Relaxed point defects in AlGeP (P3m1)

Each is one defect in a periodic cell, named by the atoms that it adds and removes. Nearby atoms may have rearranged, and its site needn't be the most stable one. Unless it was free, the lattice is the bulk crystal's, which may come from another functional.

Mg in place of one Al atom (Al47Ge48MgP48, charge -1), relaxed in r2SCAN:
144
Lattice="5.8801 10.1847 -9.6404 5.8801 10.1847 9.6404 11.7602 -6.7898 -9.6404" pbc="T T T"
Al 15.655 2.265 -16.127
Mg 17.641 5.662 -16.136
P 15.585 4.477 -15.342
Ge 13.714 1.124 -13
Ge 11.75 4.524 -12.999
Ge 15.65 4.51 -13.005
Ge 13.72 7.918 -13.003
Ge 17.636 7.946 -13.005
Ge 17.641 3.407 -12.157
Ge 15.687 6.787 -12.153
Ge 19.592 6.784 -12.156
Ge 13.706 3.389 -12.121
Ge 11.761 6.793 -12.14
Al 13.709 -3.401 -9.663
Al 17.64 3.397 -9.662
Al 15.681 6.79 -9.659
Al 11.76 -0.011 -9.635
Al 15.674 -0.003 -9.647
Al 9.797 3.391 -9.641
Al 13.708 3.386 -9.635
Al 7.84 6.799 -9.647
Al 11.759 6.79 -9.644
Al 9.79 10.191 -9.644
Al 13.72 10.186 -9.643
Al 17.643 10.201 -9.635
Al 21.561 10.194 -9.647
P 11.761 -4.525 -8.976
P 9.8 -1.135 -8.851
P 13.723 -1.134 -8.856
P 15.682 2.266 -8.862
P 9.797 5.657 -8.86
P 13.722 5.657 -8.862
P 17.641 5.659 -8.863
P 7.837 9.055 -8.858
P 11.755 9.057 -8.866
P 15.684 9.054 -8.862
P 19.601 9.053 -8.863
P 21.565 12.451 -8.856
P 11.752 2.256 -8.847
P 17.643 12.461 -8.848
Al 9.809 -1.103 -6.482
Al 13.71 -1.107 -6.486
Al 7.832 2.28 -6.493
Al 11.762 2.258 -6.488
Al 15.689 2.277 -6.501
Al 9.812 5.645 -6.497
Al 5.881 5.678 -6.504
Al 13.725 5.658 -6.502
Al 17.642 5.658 -6.504
Al 19.594 9.042 -6.502
Al 7.869 9.05 -6.488
Al 11.76 9.056 -6.505
Al 15.684 9.051 -6.502
Al 9.818 12.426 -6.486
Al 13.739 12.445 -6.496
Al 17.648 12.452 -6.489
P 7.849 -2.266 -5.728
P 11.759 -2.15 -5.701
P 5.88 1.132 -5.73
P 9.783 1.161 -5.723
P 13.74 1.157 -5.729
P 7.835 4.54 -5.733
P 11.772 4.52 -5.73
P 15.687 4.535 -5.729
P 5.881 7.935 -5.738
P 9.82 7.896 -5.734
P 13.719 7.924 -5.747
P 17.639 7.914 -5.731
P 7.936 11.263 -5.704
P 11.793 11.316 -5.731
P 15.694 11.313 -5.729
P 19.591 11.291 -5.729
P 13.708 14.71 -5.733
P 17.608 14.714 -5.726
Ge 5.877 1.131 -3.36
Ge 9.796 1.132 -3.355
Ge 13.72 1.134 -3.36
Ge 3.922 4.529 -3.385
Ge 7.838 4.527 -3.361
Ge 11.76 4.524 -3.361
Ge 15.681 4.527 -3.356
Ge 5.878 7.926 -3.37
Ge 9.802 7.917 -3.365
Ge 13.711 7.922 -3.381
Ge 17.637 7.911 -3.359
Ge 7.864 11.297 -3.367
Ge 11.763 11.313 -3.36
Ge 15.681 11.308 -3.358
Ge 9.791 14.705 -3.37
Ge 13.715 14.704 -3.362
Ge 3.918 0.001 -2.502
Ge 7.839 0.001 -2.498
Ge 11.762 0.014 -2.48
Ge 1.98 3.404 -2.513
Ge 5.878 3.401 -2.503
Ge 9.801 3.4 -2.497
Ge 13.723 3.399 -2.495
Ge 3.925 6.791 -2.506
Ge 7.839 6.797 -2.506
Ge 11.762 6.792 -2.498
Ge 15.661 6.802 -2.509
Ge 9.814 10.179 -2.481
Ge 13.722 10.183 -2.497
Ge 17.642 10.179 -2.494
Ge 11.754 13.582 -2.502
Ge 15.677 13.576 -2.497
Ge 9.803 16.972 -2.506
Ge 13.719 16.973 -2.506
Al 5.872 3.392 -0.004
Al 9.802 3.401 0
Al 13.729 3.402 0.004
Al 17.64 3.409 -0.022
Al 7.838 6.793 -0.01
Al 11.769 6.788 0.001
Al 15.691 6.784 -0.019
Al 9.813 10.178 0.004
Al 13.728 10.179 0.002
Al 7.839 13.58 -0.022
Al 11.757 13.581 -0.006
P 3.917 2.266 0.784
P 7.841 2.268 0.782
P 5.88 5.658 0.775
P 9.797 5.666 0.783
P 13.724 5.662 0.788
P 7.841 9.058 0.778
P 11.768 9.051 0.794
P 9.797 12.447 0.78
P 13.714 12.448 0.785
P 11.762 15.847 0.776
Al 5.866 5.649 3.136
Al 9.783 5.659 3.145
Al 7.843 9.053 3.138
Al 9.802 12.447 3.14
Al 13.702 5.639 3.156
Al 11.774 9.047 3.153
P 3.912 4.522 3.903
P 5.883 7.915 3.889
P 9.802 7.924 3.907
P 7.841 11.317 3.905
P 9.809 14.715 3.89
Ge 5.877 7.91 6.255
Ge 9.797 7.917 6.277
Ge 7.834 11.313 6.277
Ge 5.881 10.163 7.127
